Relaxed surfaces of Ti7TaC8 (Fm-3m)

Miller indices refer to the conventional cell with roughly a = 8.7 Å. A slab's termination, or an adsorbate's site, needn't be the most stable one. Unless it was free, the lattice is the bulk crystal's, which may come from another functional.

A (100) slab (24 C, 3 Ta and 21 Ti atoms), relaxed in r2SCAN with the first 16 atoms held:
48
Lattice="6.1469 0 0 0 6.1469 0 0 0 25.7758" pbc="T T F"
Ta 0 0 11.797
Ti 3.073 0 11.797
C 1.543 1.543 11.797
C 4.604 1.543 11.797
Ti 0 3.073 11.797
Ti 3.073 3.073 11.797
C 1.543 4.604 11.797
C 4.604 4.604 11.797
C 0 0 13.979
C 3.073 0 13.97
Ti 1.537 1.537 13.97
Ti 4.61 1.537 13.97
C 0 3.073 13.97
C 3.073 3.073 13.96
Ti 1.537 4.61 13.97
Ti 4.61 4.61 13.97
C 1.533 1.533 7.42
C 4.614 1.533 7.42
C 1.533 4.614 7.42
C 4.614 4.614 7.42
Ti 0 0 7.538
Ti 3.073 0 7.545
Ti 0 3.073 7.545
Ta 3.073 3.073 7.548
C 0 0 9.598
C 3.073 0 9.611
C 0 3.073 9.611
C 3.073 3.073 9.6
Ti 1.533 1.533 9.656
Ti 4.614 1.533 9.656
Ti 1.533 4.614 9.656
Ti 4.614 4.614 9.656
Ti 0 0 16.112
Ti 3.073 0 16.116
Ti 0 3.073 16.116
Ta 3.073 3.073 16.12
C 1.53 1.53 16.154
C 4.617 1.53 16.154
C 1.53 4.617 16.154
C 4.617 4.617 16.154
Ti 1.53 1.53 18.231
Ti 4.617 1.53 18.231
Ti 1.53 4.617 18.231
Ti 4.617 4.617 18.231
C 0 0 18.336
C 3.073 0 18.332
C 0 3.073 18.332
C 3.073 3.073 18.336
